BeAg2SnTe4 (I-42m)

BeAg2SnTe4 was derived from BeCu2SnS4 (I-42m; itself a constructed crystal) by replacing S by Te, then replacing Cu by Ag.

Structure relaxed by r2SCAN in our DFT code. Relaxed separately: PBEsol (our DFT code), the machine-learned potential PET-OMat-S and the hybrid HSE06 (our DFT code).

Computing times, on virtual CPUs of a shared AMD EPYC server
Method | k-points | One run
r2SCAN (our DFT code) | 8×8×8 | 3.1 min on 1 CPU
PBEsol (our DFT code) | 8×8×8 | 93 s on 1 CPU
LAK (VASP) | 8×8×8 | not given
HSE06 (our DFT code) | 7×7×7 | 88 s on 12 CPUs
PET-OMat-S | n/a | under 1 s on 1 CPU
One run is the wall time to compute the 8-atom cell from scratch, at fixed geometry with those k-points, plus any analysis of its bands, orbitals and charges, which differs between methods.

The density of states is a broadened average over interpolated bands, and can be 20% or more from the value at the Fermi level itself.

Property | r2SCAN | PBEsol | PET-OMat-S | HSE06
Formation energy (eV/atom) | −0.206 | −0.114 | −0.184 | −0.259
Volume per atom (Å³) | 30.34 | 29.37 | 31.01 | 30.30
Bulk modulus (GPa) | n/a | 49 | 41 | n/a
Density of states within 0.4 eV of E_F (states/eV per atom) | 0.19 | 0.27 | n/a | n/a
Shear modulus (GPa) | n/a | 16 | 16 | n/a
Debye temperature from elasticity (K) | n/a | 177 | 176 | n/a

It has no band gap in r2SCAN, and the states at the Fermi level are mainly Te p.

At 0 K, r2SCAN finds no imaginary vibration at the zone centre.

The crystal is tetragonal, I-42m (No. 121), with a = 6.087 Å, c = 13.102 Å. Its sites are Be 2a (0, 0, 0); Te 8i (0.274, 0.274, 0.3822); Ag 4d (0, 1/2, 1/4); Sn 2b (0, 0, 1/2).